Relaxed structures from a DFT study of an O vacancy in amorphous Ga-Zn oxide (Ga:Zn = 1:1)

They can include metastable forms and reference structures, such as a clean host or a free molecule. Learned potentials proposed many of the starting structures, and made any amorphous part.

A periodic cell (Ga36O89Zn36, charge +2), relaxed in HSE06:
161
Lattice="12.5286 0 0 0 12.5286 0 0 0 12.5286" pbc="T T T"
Zn 9.177 4.591 0.107
O 8.829 10.04 0.055
O 2.414 2.433 0.193
O 4.248 0.362 0.432
O 1.142 7.721 0.403
O 7.349 1.036 0.47
Ga 2.934 7.135 0.529
O 9.976 2.838 0.631
Ga 11.825 3.209 0.583
O 3.399 5.25 0.583
O 4.149 8.555 0.752
O 0.108 4.92 1.031
O 11.185 7.819 0.962
O 12.252 10.37 0.969
O 5.642 3.818 1.187
Ga 6.895 6.496 1.47
Ga 0.207 8.72 1.647
Ga 7.87 9.78 1.595
O 7.924 7.948 1.717
Zn 12.133 12.299 1.738
Zn 9.178 1.448 1.78
Zn 6.331 2.182 1.772
O 8.402 5.386 1.772
O 12.43 2.099 1.922
Zn 9.686 7.147 2.006
O 6.119 10.3 2.084
O 10.174 12.418 2.061
Zn 1.849 2.256 2.179
Ga 4.306 4.709 2.203
Ga 4.381 9.643 2.184
Zn 4.13 0.142 2.447
Ga 1.344 5.264 2.429
O 2.465 6.719 2.419
O 3.21 10.982 2.442
O 5.478 6.282 2.603
O 2.611 3.983 2.794
O 5.941 0.704 2.986
O 7.963 2.511 2.998
O 8.633 10.255 3.184
Ga 8.543 4.263 3.305
O 3.031 1.367 3.422
O 0.765 8.961 3.379
Zn 11.348 2.672 3.518
O 10.322 4.235 3.532
O 0.491 12.201 3.468
O 5.077 3.782 3.745
Zn 1.766 10.821 3.702
Zn 6.571 11.237 3.73
Ga 9.698 11.758 3.742
O 10.39 7.506 3.778
O 4.117 8.733 3.834
O 0.45 5.302 4.048
Ga 5.505 7.515 3.983
Zn 2.269 7.763 4.001
Ga 6.997 1.449 4.367
Zn 8.871 8.688 4.401
O 10.588 0.927 4.536
Ga 3.88 2.551 4.484
Zn 11.092 5.788 4.483
Zn 11.691 8.887 4.527
O 7.669 5.199 4.634
O 6.932 8.387 4.608
O 8.001 12.365 4.615
Ga 12.427 0.668 4.843
O 0.307 2.474 4.803
O 10.667 10.537 4.823
Ga 5.921 4.82 4.985
Ga 1.139 4.054 5.239
O 4.931 6.34 5.271
O 5.537 11.249 5.42
O 5.271 1.706 5.492
Zn 4.195 9.883 5.545
O 2.343 10.511 5.555
O 2.82 3.493 5.685
O 7.798 2.363 5.823
O 2.308 7.119 5.812
Zn 9.552 1.618 6.101
Zn 8.605 6.012 6.246
O 10.414 5.475 6.31
O 12.09 8.025 6.261
O 9.064 8.062 6.342
Zn 4.633 0.085 6.445
Zn 6.945 8.3 6.535
Zn 10.671 11.303 6.545
Zn 7.413 11.745 6.478
O 12.527 12.365 6.541
O 5.633 4.091 6.645
Ga 3.901 7.001 6.688
O 0.56 4.963 6.784
Ga 0.852 6.867 6.92
Ga 1.642 11.484 6.891
Ga 6.401 2.372 7.021
O 4.761 8.591 6.957
O 10.889 2.556 7.127
O 2.869 0.317 7.223
O 9.258 12.453 7.182
Zn 3.603 4.04 7.291
Ga 11.36 4.302 7.312
Ga 10.59 8.114 7.325
O 7.118 6.495 7.424
O 7.181 10.014 7.501
O 6.295 0.544 7.663
Zn 11.974 1.25 7.967
O 4.072 5.76 8.03
O 10.461 9.977 8.029
Ga 5.948 5.248 8.156
O 4.028 2.564 8.494
O 1.461 7.415 8.543
Ga 2.606 1.452 8.648
Zn 5.413 9.354 8.594
Ga 8.651 9.989 8.614
O 1.409 10.883 8.618
O 6.661 3.323 8.726
O 0.95 2.164 8.812
O 11.015 7.363 8.899
O 4.663 11.127 8.936
Zn 9.372 0.375 9.078
O 11.686 4.423 9.125
Zn 11.97 10.771 9.244
O 9.141 5.386 9.27
Ga 6.232 12.117 9.293
Zn 7.946 6.87 9.353
O 11.396 0.074 9.48
Zn 8.474 3.679 9.608
O 7.989 11.475 9.621
Ga 2.937 11.222 9.653
Ga 5.335 2.556 9.788
Zn 0.089 8.12 9.786
O 8.394 8.657 9.822
O 6.232 5.848 9.867
Zn 2.094 6.27 9.95
O 9.149 1.954 10.016
Ga 0.503 3.564 9.981
Ga 10.812 5.845 9.98
O 2.856 0.5 10.222
O 2.089 4.345 10.387
O 5.594 8.681 10.378
O 5.906 0.969 10.494
O 0.141 6.405 10.758
O 12.05 9.682 10.832
Ga 5.194 6.977 10.867
Zn 12.294 0.829 10.984
O 4.747 3.651 11.106
Zn 7.545 9.851 11.13
O 3.404 6.989 11.169
O 2.75 10.363 11.226
O 12.273 2.695 11.41
O 7.741 3.802 11.578
O 6.028 10.963 11.633
Zn 8.448 1.919 11.718
Zn 4.499 9.71 11.706
O 10.492 5.679 11.834
Ga 3.055 3.928 11.893
Ga 6.121 4.443 12.043
Zn 0.99 10.505 11.965
Ga 2.648 0.723 12.087
Ga 5.915 0.128 12.223
O 0.924 12.518 12.298
O 6.163 6.271 12.35
Zn 10.685 9.62 12.366
Ga 12.133 6.444 12.504

A periodic cell (Ga36O89Zn36, charge +2), relaxed in r2SCAN:
161
Lattice="12.5286 0 0 0 12.5286 0 0 0 12.5286" pbc="T T T"
Ga 12.057 6.26 0.025
O 2.419 2.385 0.12
Zn 9.218 4.584 0.087
Ga 2.615 7.31 0.182
O 8.434 10.301 0.195
O 4.321 0.445 0.438
O 7.381 1.122 0.461
Ga 11.813 3.018 0.503
O 3.396 5.366 0.463
O 9.955 2.783 0.567
O 4.318 8.485 0.588
O 1.698 8.949 0.611
O 0.004 4.698 0.993
Zn 10.096 10.645 0.972
O 5.661 3.877 1.083
O 11.48 7.51 1.245
O 11.935 10.468 1.192
Ga 6.935 6.424 1.465
Zn 9.073 1.419 1.731
O 8.436 5.321 1.737
O 7.957 7.894 1.688
Ga 0.216 8.838 1.655
Ga 7.616 9.691 1.716
Zn 12.315 12.38 1.722
Zn 6.271 2.25 1.77
O 12.443 1.965 1.886
O 10.124 12.406 2.026
Zn 1.901 2.283 2.061
Ga 4.298 4.759 2.067
O 1.944 6.87 2.078
Zn 9.758 7.301 2.081
Ga 4.171 9.545 2.053
O 5.947 10.248 2.208
Ga 1.224 5.227 2.339
Zn 4.09 0.123 2.401
O 3.166 10.988 2.44
O 5.481 6.291 2.577
O 2.606 4.06 2.677
O 5.905 0.73 2.95
O 7.939 2.503 2.983
O 8.889 10.133 2.976
O 3.018 1.395 3.344
Ga 8.558 4.25 3.3
Zn 11.326 2.607 3.448
O 0.709 9.006 3.461
O 0.48 12.178 3.518
O 5.084 3.778 3.648
O 10.332 4.178 3.555
Zn 1.724 10.764 3.703
O 4.004 8.651 3.753
Zn 6.288 11.333 3.752
Ga 9.661 11.734 3.771
O 10.349 7.486 3.905
Ga 5.512 7.575 3.932
Zn 2.152 7.678 3.859
O 0.428 5.279 4.011
Ga 7.002 1.43 4.345
Ga 3.928 2.515 4.422
O 10.545 0.875 4.515
Zn 11.078 5.755 4.49
Zn 8.94 8.779 4.519
O 7.918 12.256 4.547
O 7.688 5.215 4.614
O 6.953 8.461 4.57
Zn 11.692 8.852 4.598
O 0.241 2.461 4.785
Ga 12.405 0.657 4.863
Ga 5.92 4.839 4.895
O 10.525 10.448 4.899
Ga 1.126 4.019 5.175
O 4.948 6.37 5.218
O 5.282 1.665 5.464
Zn 4.119 9.851 5.498
O 2.305 10.482 5.549
O 5.462 11.224 5.482
O 2.821 3.471 5.569
O 2.276 7.059 5.715
O 7.807 2.336 5.797
Zn 9.558 1.614 6.1
O 10.429 5.449 6.335
Zn 8.623 6.021 6.274
O 12.103 8.005 6.339
O 9.087 8.047 6.484
Zn 6.922 8.31 6.502
Zn 7.412 11.745 6.495
O 12.494 12.34 6.549
Zn 4.644 0.06 6.566
O 5.614 4.102 6.56
Ga 3.871 7.003 6.607
Zn 10.695 11.268 6.592
O 0.585 4.897 6.75
Ga 0.861 6.801 6.896
O 4.726 8.587 6.931
Ga 1.656 11.51 6.862
Ga 6.384 2.371 6.982
O 2.825 0.414 7.111
Zn 3.602 4.04 7.147
O 9.26 12.441 7.147
O 10.86 2.532 7.17
Ga 11.403 4.258 7.3
O 7.046 6.506 7.357
Ga 10.649 8.1 7.464
O 7.182 10.003 7.488
O 6.333 0.56 7.689
Zn 11.945 1.201 7.983
O 4.004 5.743 7.985
Ga 5.918 5.237 8.118
O 10.501 9.957 8.074
O 4.034 2.6 8.378
Ga 2.558 1.549 8.536
O 1.495 7.196 8.549
Zn 5.404 9.406 8.542
O 0.907 2.273 8.63
Ga 8.673 9.964 8.593
O 1.506 10.924 8.587
O 6.622 3.383 8.671
O 4.674 11.214 8.783
O 11.187 7.35 9.05
Zn 9.401 0.351 9.054
O 11.71 4.515 9.139
O 8.988 5.391 9.073
Zn 7.812 6.934 9.267
Zn 12.056 10.683 9.274
Ga 6.261 12.106 9.388
O 11.426 0.006 9.466
Zn 8.434 3.645 9.511
Zn 2.566 6.079 9.647
Ga 2.994 11.356 9.595
O 8.062 11.467 9.592
Ga 5.277 2.591 9.726
Ga 10.578 5.825 9.817
O 6.163 5.908 9.828
O 8.443 8.626 9.813
O 9.174 1.965 9.945
Ga 0.487 3.523 9.948
Zn 0.405 7.942 10.002
O 2.822 0.657 10.133
O 2.078 4.312 10.34
O 5.712 8.794 10.356
O 5.968 1.089 10.468
O 12.478 9.621 10.716
Ga 5.277 7.11 10.942
Zn 12.369 0.647 10.984
O 4.72 3.72 11.028
O 3.475 7.142 10.965
Zn 7.548 9.847 11.09
O 12.271 2.551 11.32
O 2.986 10.847 11.328
O 6.032 11.16 11.339
O 7.791 3.856 11.487
O 0.947 6.763 11.576
Zn 8.472 1.953 11.653
O 10.56 5.638 11.656
Zn 4.561 9.821 11.681
Ga 3.031 3.942 11.885
Ga 6.144 4.49 11.913
Ga 2.706 0.604 12.032
Zn 1.135 10.397 11.996
Ga 5.96 0.23 12.187
O 6.288 6.299 12.3
O 0.957 12.444 12.372

A periodic cell (Ga36O89Zn36, charge +2), relaxed in HSE06:
161
Lattice="12.5286 0 0 0 12.5286 0 0 0 12.5286" pbc="T T T"
Ga 12.058 6.265 0.033
O 2.43 2.387 0.105
Zn 9.217 4.59 0.085
Ga 2.612 7.317 0.185
O 8.437 10.283 0.199
O 4.317 0.438 0.427
O 7.37 1.123 0.451
Ga 11.808 3.028 0.508
O 3.394 5.364 0.464
O 9.953 2.781 0.563
O 4.308 8.499 0.592
O 1.69 8.947 0.61
O 12.527 4.705 1
Zn 10.091 10.662 0.982
O 5.644 3.863 1.081
O 11.485 7.523 1.241
O 11.933 10.475 1.191
Ga 6.938 6.423 1.46
Zn 9.06 1.416 1.724
O 8.415 5.303 1.731
O 7.965 7.885 1.679
Ga 0.215 8.851 1.653
Ga 7.625 9.68 1.72
Zn 12.317 12.381 1.732
Zn 6.277 2.244 1.773
O 12.442 1.978 1.884
Zn 1.908 2.298 2.043
O 10.115 12.41 2.039
Ga 4.299 4.764 2.061
O 1.945 6.868 2.078
Zn 9.769 7.328 2.085
Ga 4.188 9.543 2.063
O 5.963 10.231 2.222
Ga 1.227 5.231 2.34
Zn 4.087 0.129 2.39
O 3.191 10.981 2.465
O 5.488 6.292 2.572
O 2.609 4.069 2.665
O 5.905 0.726 2.959
O 7.936 2.498 2.988
O 8.896 10.127 2.973
O 3.028 1.412 3.325
Ga 8.553 4.245 3.294
Zn 11.342 2.617 3.461
O 10.324 4.174 3.539
O 0.708 9.011 3.458
O 0.489 12.187 3.523
O 5.08 3.789 3.646
Zn 1.73 10.769 3.709
O 4.017 8.643 3.755
Zn 6.291 11.338 3.754
Ga 9.658 11.731 3.777
O 10.355 7.483 3.907
Ga 5.519 7.566 3.932
Zn 2.157 7.688 3.854
O 0.426 5.258 4.006
Ga 7.004 1.425 4.347
Ga 3.927 2.526 4.409
O 10.548 0.867 4.52
Zn 11.075 5.741 4.487
Zn 8.946 8.774 4.526
O 7.921 12.256 4.547
O 7.686 5.196 4.614
O 6.963 8.437 4.57
Zn 11.697 8.847 4.605
O 0.241 2.454 4.801
Ga 12.399 0.653 4.866
Ga 5.921 4.834 4.896
O 10.521 10.445 4.9
Ga 1.125 4.014 5.179
O 4.955 6.366 5.215
O 5.28 1.68 5.456
Zn 4.123 9.848 5.503
O 5.457 11.23 5.481
O 2.822 3.478 5.556
O 2.312 10.493 5.556
O 2.278 7.061 5.716
O 7.804 2.321 5.8
Zn 9.56 1.607 6.108
O 10.425 5.427 6.329
Zn 8.626 6.015 6.272
O 12.103 7.995 6.346
Zn 4.642 0.079 6.548
O 9.097 8.038 6.494
Zn 6.924 8.3 6.5
Zn 7.404 11.748 6.503
O 12.497 12.338 6.546
O 5.62 4.101 6.56
Ga 3.875 6.999 6.597
Zn 10.689 11.267 6.592
O 0.579 4.899 6.744
Ga 0.867 6.8 6.897
O 4.727 8.578 6.929
Ga 1.658 11.515 6.864
Ga 6.385 2.372 6.979
O 2.824 0.415 7.118
Zn 3.616 4.029 7.137
O 10.865 2.531 7.173
O 9.258 12.437 7.153
Ga 11.404 4.255 7.302
O 7.05 6.499 7.359
Ga 10.654 8.102 7.471
O 7.185 9.995 7.481
O 6.32 0.567 7.688
Zn 11.954 1.202 7.983
O 4.007 5.741 7.969
Ga 5.913 5.244 8.116
O 10.493 9.955 8.073
O 4.021 2.606 8.388
Ga 2.559 1.543 8.542
O 1.49 7.191 8.55
Zn 5.404 9.406 8.541
Ga 8.667 9.957 8.588
O 1.51 10.93 8.582
O 0.911 2.262 8.657
O 6.608 3.386 8.665
O 4.675 11.207 8.792
Zn 9.399 0.34 9.066
O 11.715 4.516 9.138
O 8.993 5.386 9.09
O 11.18 7.345 9.053
Zn 7.815 6.925 9.271
Zn 12.051 10.691 9.275
Ga 6.252 12.107 9.387
O 11.424 0.012 9.47
Zn 8.413 3.644 9.511
Zn 2.572 6.088 9.648
Ga 2.994 11.354 9.591
O 8.048 11.46 9.578
Ga 5.273 2.596 9.723
Ga 10.583 5.82 9.821
O 6.155 5.918 9.822
O 8.435 8.628 9.807
O 9.148 1.959 9.94
Ga 0.49 3.53 9.952
Zn 0.398 7.937 10.01
O 2.828 0.65 10.13
O 2.073 4.323 10.347
O 5.707 8.789 10.358
O 5.951 1.089 10.459
O 12.484 9.628 10.705
Ga 5.276 7.11 10.945
Zn 12.369 0.67 10.984
O 4.723 3.722 11.027
O 3.478 7.138 10.976
Zn 7.554 9.857 11.087
O 12.268 2.569 11.327
O 2.985 10.842 11.315
O 6.035 11.166 11.336
O 7.783 3.864 11.491
O 0.944 6.768 11.586
Zn 8.477 1.974 11.659
O 10.568 5.641 11.659
Zn 4.559 9.821 11.673
Ga 3.035 3.948 11.881
Ga 6.136 4.484 11.925
Ga 2.705 0.607 12.023
Zn 1.139 10.396 11.989
Ga 5.952 0.235 12.174
O 6.281 6.291 12.301
O 0.962 12.452 12.361

A periodic cell (Ga36O89Zn36), relaxed in r2SCAN:
161
Lattice="12.5286 0 0 0 12.5286 0 0 0 12.5286" pbc="T T T"
Ga 11.962 6.254 0.045
Zn 9.141 4.561 0.093
Ga 2.589 7.369 0.131
O 8.79 9.984 0.056
O 2.338 2.597 0.246
O 1.656 9.012 0.411
O 4.403 0.596 0.505
O 7.398 1.147 0.487
O 3.322 5.502 0.518
O 4.24 8.531 0.543
O 9.895 2.805 0.596
Ga 11.752 3.005 0.557
O 5.612 3.916 1.032
O 12.409 4.751 1.094
O 11.362 7.714 1.059
O 12.031 10.489 1.069
Ga 6.922 6.459 1.455
Ga 7.83 9.755 1.615
O 7.957 7.913 1.747
Ga 0.323 8.805 1.663
Zn 9.013 1.435 1.756
Zn 6.232 2.287 1.764
O 8.446 5.366 1.767
O 12.353 1.922 1.909
Ga 4.305 9.598 2.028
Zn 11.929 12.252 1.966
Ga 4.28 4.765 2.075
O 1.648 7.047 2.076
Zn 9.741 7.216 2.056
O 9.989 12.419 2.142
Zn 1.752 2.318 2.248
O 6.078 10.195 2.151
Ga 1.141 5.316 2.416
O 3.24 11.014 2.428
Zn 4.176 0.15 2.464
O 5.448 6.307 2.539
O 2.544 4.169 2.686
O 5.991 0.722 2.941
O 7.912 2.579 3.009
O 8.567 10.201 3.243
O 3.072 1.461 3.33
Ga 8.553 4.3 3.363
Zn 11.235 2.611 3.517
O 0.674 9.136 3.466
O 0.492 12.191 3.542
O 5.101 3.792 3.616
O 10.329 4.254 3.655
O 3.978 8.66 3.693
Zn 6.521 11.22 3.729
Zn 1.828 10.868 3.765
Ga 9.598 11.747 3.832
Ga 5.42 7.525 3.932
O 10.321 7.496 3.86
Zn 2.09 7.819 3.925
O 0.447 5.353 4.145
Ga 7.003 1.484 4.368
Ga 3.935 2.57 4.468
Zn 8.775 8.61 4.483
Zn 11.586 8.943 4.537
O 10.58 0.947 4.577
O 0.371 2.448 4.585
O 7.948 12.372 4.642
O 7.632 5.231 4.672
Zn 11.11 5.845 4.656
O 6.837 8.342 4.654
Ga 12.436 0.682 4.909
O 10.561 10.545 4.899
Ga 5.85 4.829 4.955
Ga 1.167 3.986 5.18
O 4.751 6.313 5.168
O 5.299 1.677 5.422
O 5.525 11.189 5.413
O 2.933 3.663 5.519
Zn 4.187 9.812 5.511
O 2.4 10.495 5.591
O 7.804 2.394 5.854
O 2.216 7.506 5.864
Zn 9.523 1.577 6.172
O 11.93 7.915 6.199
Zn 4.581 0.043 6.371
Zn 8.574 5.83 6.409
O 10.479 5.402 6.471
O 8.978 7.849 6.451
Zn 7.427 11.699 6.476
O 5.575 4.078 6.581
Ga 3.791 6.954 6.625
Zn 6.861 8.169 6.579
O 12.523 12.406 6.58
Zn 10.787 11.224 6.656
O 2.786 0.436 6.859
Ga 6.319 2.396 6.998
O 0.834 4.304 6.974
O 4.723 8.519 6.976
Ga 1.643 11.41 7.029
Ga 0.999 8.239 7.084
O 10.895 2.488 7.186
O 9.277 12.378 7.186
Ga 11.541 4.188 7.338
Zn 2.859 3.96 7.43
O 6.905 6.362 7.433
Ga 10.548 7.971 7.417
O 7.156 9.946 7.459
O 6.35 0.567 7.577
O 0.57 9.969 7.62
Zn 11.946 1.156 8.006
O 3.795 5.679 7.984
O 10.335 9.823 8.029
Ga 5.681 5.09 8.175
O 3.765 2.534 8.373
Zn 5.387 9.45 8.542
Ga 2.532 1.121 8.598
Ga 8.584 9.871 8.62
O 1.405 7.525 8.709
O 6.358 3.258 8.776
O 4.819 11.278 8.859
O 1.89 11.821 8.958
Zn 9.442 0.275 9.096
O 0.897 1.934 9.066
O 8.891 5.293 9.071
O 11.057 7.318 9.083
Zn 11.996 10.55 9.139
O 11.7 4.47 9.192
Ga 6.382 12.218 9.222
Zn 7.681 6.82 9.276
Zn 8.213 3.556 9.479
O 11.39 12.406 9.453
Zn 2.437 6.193 9.57
O 8.022 11.393 9.64
Ga 4.922 2.321 9.82
Ga 10.492 5.737 9.796
O 8.332 8.518 9.826
O 9.105 1.929 9.903
O 5.997 5.808 9.889
Ga 0.476 3.493 10.021
Zn 0.167 7.98 10.146
Ga 3.307 11.332 10.07
O 3.466 0.895 10.339
O 2.002 4.427 10.348
O 5.657 8.804 10.36
O 6.133 1.018 10.502
Zn 0.054 0.709 10.732
O 3.416 7.125 10.946
O 12.057 9.712 10.889
Ga 5.218 7.141 10.969
O 4.603 3.638 11.07
Zn 7.469 9.771 11.133
O 12.232 2.554 11.396
O 7.734 3.852 11.478
Zn 8.426 1.933 11.621
O 0.838 6.785 11.588
Zn 4.409 9.885 11.623
O 10.474 5.64 11.656
Ga 6.069 4.504 11.806
Ga 2.965 4.099 11.902
O 6.09 10.946 11.875
O 1.282 12.469 12.008
Ga 2.838 0.957 12.112
Zn 0.978 10.572 12.081
Ga 6.011 0.17 12.229
O 6.276 6.318 12.291
Zn 10.663 9.811 12.362

A periodic cell (Ga36O89Zn36), relaxed in HSE06:
161
Lattice="12.5286 0 0 0 12.5286 0 0 0 12.5286" pbc="T T T"
Zn 9.145 4.568 0.094
Ga 11.97 6.252 0.052
Ga 2.594 7.371 0.134
O 8.793 9.988 0.063
O 2.351 2.593 0.227
O 1.654 9.005 0.418
O 4.401 0.588 0.491
O 7.392 1.146 0.476
O 3.321 5.502 0.517
O 9.895 2.8 0.59
Ga 11.751 3.008 0.559
O 4.231 8.536 0.555
O 5.593 3.898 1.032
O 12.412 4.751 1.097
O 11.373 7.702 1.071
O 12.032 10.483 1.068
Ga 6.924 6.462 1.448
Ga 7.832 9.75 1.618
Zn 8.999 1.424 1.749
O 7.965 7.91 1.723
Ga 0.324 8.8 1.663
Zn 6.236 2.277 1.763
O 8.431 5.359 1.765
O 12.357 1.939 1.911
Ga 4.311 9.595 2.037
Zn 11.921 12.235 1.982
Ga 4.281 4.771 2.07
O 1.65 7.041 2.087
Zn 9.746 7.228 2.062
Zn 1.766 2.331 2.218
O 6.083 10.184 2.151
O 9.987 12.422 2.159
Zn 4.168 0.156 2.448
Ga 1.142 5.315 2.42
O 3.254 11.007 2.446
O 5.455 6.308 2.535
O 2.548 4.175 2.671
O 5.987 0.716 2.946
O 7.906 2.573 3.009
O 8.563 10.199 3.241
O 3.075 1.474 3.313
Ga 8.543 4.293 3.355
Zn 11.246 2.61 3.528
O 0.671 9.133 3.462
O 5.097 3.806 3.615
O 10.316 4.243 3.635
O 0.484 12.187 3.552
O 3.99 8.653 3.696
Zn 6.512 11.231 3.722
Zn 1.828 10.872 3.769
Ga 9.587 11.742 3.838
Ga 5.424 7.516 3.932
O 10.321 7.492 3.866
Zn 2.096 7.828 3.926
O 0.442 5.326 4.141
Ga 7 1.481 4.369
Ga 3.935 2.579 4.45
Zn 8.781 8.613 4.492
Zn 11.59 8.937 4.546
O 10.575 0.941 4.585
O 0.357 2.436 4.613
Zn 11.102 5.823 4.644
O 7.944 12.371 4.64
O 7.631 5.212 4.672
O 6.848 8.314 4.651
Ga 12.424 0.673 4.915
O 10.548 10.536 4.898
Ga 5.85 4.827 4.957
Ga 1.159 3.972 5.186
O 4.756 6.312 5.169
O 5.295 1.69 5.412
O 5.517 11.194 5.408
O 2.925 3.658 5.503
Zn 4.186 9.811 5.518
O 2.406 10.511 5.597
O 7.796 2.382 5.856
O 2.221 7.519 5.872
Zn 9.523 1.577 6.181
O 11.934 7.932 6.22
Zn 4.574 0.059 6.355
Zn 8.584 5.835 6.401
O 10.483 5.379 6.458
O 8.989 7.849 6.466
Zn 7.413 11.706 6.477
O 5.573 4.08 6.581
Ga 3.795 6.958 6.62
Zn 6.863 8.165 6.575
O 12.516 12.398 6.581
Zn 10.766 11.228 6.651
O 2.781 0.438 6.866
Ga 6.313 2.4 6.992
O 0.833 4.292 6.973
O 4.727 8.516 6.978
Ga 1.641 11.414 7.032
Ga 1.004 8.242 7.096
O 10.893 2.486 7.201
O 9.265 12.379 7.19
Ga 11.543 4.181 7.341
Zn 2.879 3.962 7.41
O 6.914 6.357 7.431
Ga 10.552 7.987 7.43
O 7.156 9.943 7.453
O 6.331 0.574 7.575
O 0.589 9.969 7.636
Zn 11.958 1.155 8.005
O 3.802 5.683 7.974
O 10.33 9.832 8.034
Ga 5.687 5.098 8.17
O 3.758 2.538 8.376
Zn 5.389 9.45 8.547
Ga 2.531 1.125 8.598
Ga 8.577 9.876 8.613
O 1.404 7.522 8.713
O 6.353 3.264 8.766
O 4.822 11.273 8.866
O 1.893 11.83 8.955
Zn 9.441 0.273 9.104
O 0.9 1.938 9.074
O 8.899 5.291 9.089
O 11.054 7.317 9.088
Zn 11.998 10.562 9.14
O 11.707 4.473 9.191
Ga 6.373 12.225 9.217
Zn 7.69 6.816 9.275
Zn 8.201 3.557 9.484
O 11.389 12.415 9.457
Zn 2.446 6.2 9.574
O 8.009 11.395 9.627
Ga 4.922 2.332 9.813
Ga 10.5 5.735 9.799
O 8.325 8.527 9.816
O 9.082 1.924 9.902
O 6 5.818 9.878
Ga 0.478 3.498 10.023
Ga 3.308 11.341 10.063
Zn 0.168 7.976 10.151
O 3.466 0.899 10.33
O 1.996 4.434 10.357
O 5.657 8.794 10.363
O 6.117 1.021 10.492
Zn 0.061 0.722 10.73
O 12.061 9.715 10.885
O 3.423 7.125 10.954
Ga 5.221 7.133 10.962
O 4.606 3.647 11.064
Zn 7.478 9.783 11.132
O 12.235 2.565 11.4
O 7.73 3.86 11.487
Zn 8.445 1.958 11.635
O 0.838 6.79 11.599
Zn 4.42 9.877 11.625
O 10.486 5.641 11.659
Ga 6.065 4.494 11.824
Ga 2.97 4.104 11.898
O 6.094 10.952 11.871
O 1.292 12.465 11.995
Ga 2.842 0.954 12.097
Zn 0.981 10.565 12.081
Ga 6.008 0.173 12.213
O 6.264 6.306 12.292
Zn 10.666 9.824 12.354
